Relaxed point defects in ZnP2O6 (C2/c)

Each is one defect in a periodic cell, named by the atoms that it adds and removes. Nearby atoms may have rearranged, and its site needn't be the most stable one. Unless it was free, the lattice is the bulk crystal's, which may come from another functional.

One interstitial Ru atom (O72P24RuZn12, charge +3, atomic moments summing to 1 μB), loosely relaxed in r2SCAN:
109
Lattice="-4.7834 0 8.7268 6.9944 0 8.7091 -5.8889 12.4203 0.0088" pbc="T T T"
O -0.967 2.03 0.735
P -4.504 8.228 1.614
O -3.272 9.015 1.672
Zn -1.185 0.465 2.18
O 0.849 0.683 2.764
O -5.132 7.674 2.904
O -2.57 5.114 2.995
O -1.501 7.309 3.532
O -1.407 2.032 3.618
O -3.722 11.278 3.778
P -2.112 6.126 4.139
Zn 0.59 2.048 4.305
P -2.62 10.444 4.548
P -2.58 2.199 4.55
Zn -5.185 6.053 4.555
O -0.985 5.313 4.891
O -3.208 1.018 5.143
O 2.555 2.085 5.072
O -3.291 6.327 5.079
O -3.278 9.251 5.102
O -6.853 9.553 5.11
O 0.102 8.807 5.6
O 0.076 0.616 5.654
O -2.16 3.23 5.705
O -2.208 11.42 5.736
O 0.345 3.447 5.825
O -5.623 7.577 5.915
P -0.941 4.188 6.023
P 4.846 0.021 6.11
P -6.899 8.335 6.149
Zn 2.31 3.586 6.534
Zn -3.572 7.942 6.549
P -0.254 8.335 6.941
P -0.23 0.028 6.958
O -7.433 11.714 7.107
O -1.531 7.574 7.174
O 4.538 0.615 7.411
O -4.994 3.246 7.386
O -1.145 4.777 7.357
O -4.949 11.435 7.357
O 0.959 7.421 7.475
O -7.258 8.804 7.49
O -3.958 1.021 7.923
O 1.902 5.104 7.866
O 2.067 2.088 7.994
O -3.861 6.325 8.009
O -3.879 9.261 7.98
O -0.302 9.548 7.984
O -0.242 1.095 8.138
O -6.176 5.329 8.184
P -4.579 2.199 8.53
Zn -1.969 6.044 8.533
P 1.426 6.318 8.493
P -4.538 10.451 8.539
Zn -7.669 10.437 8.676
Zn 4.03 2.046 8.764
P 0.832 10.322 8.767
P 0.878 1.915 8.901
P -5.042 6.124 8.945
O -3.426 3.014 9.265
O 2.619 7.075 9.255
O -3.431 11.276 9.313
O -5.743 10.258 9.439
O 0.228 3.112 9.452
O 0.236 11.406 9.531
O 0.312 6.159 9.573
O -5.642 7.308 9.562
O 1.184 9.069 9.843
O 3.442 3.536 10.047
O -8.235 11.77 10.031
O 1.275 0.933 10.09
O -4.591 5.097 10.079
O -2.09 4.865 10.189
O -2.023 7.676 10.187
O 3.771 0.684 10.307
P -3.389 4.103 10.415
P -3.421 12.368 10.476
Zn -0.083 4.322 10.901
Ru -0.081 7.641 10.902
Zn -5.971 8.742 10.905
P -8.521 12.368 11.34
P 3.227 4.111 11.376
O -3.883 9.021 11.417
P -2.653 8.231 11.478
O 1.929 4.872 11.607
O -1.438 0.936 11.699
O -3.605 3.536 11.747
O -3.712 11.772 11.784
O -1.345 9.067 11.961
O -0.48 6.158 12.212
O -0.383 3.108 12.348
O -0.391 11.402 12.26
O -6.199 10.256 12.372
O 3.269 3.029 12.532
O -2.783 7.077 12.543
P -1.039 1.912 12.894
P -0.99 10.323 13.031
Zn -4.273 10.433 13.133
P -1.587 6.318 13.301
O 0.076 1.082 13.653
O -2.241 10.455 13.832
O -2.063 5.104 13.927
O -1.115 7.419 14.317
O 0.98 4.779 14.432
O -4.511 11.707 14.707
Zn -2.479 12.107 15.253
P 0.777 4.196 15.769
O -0.506 3.451 15.971
O -2.704 10.448 16.687
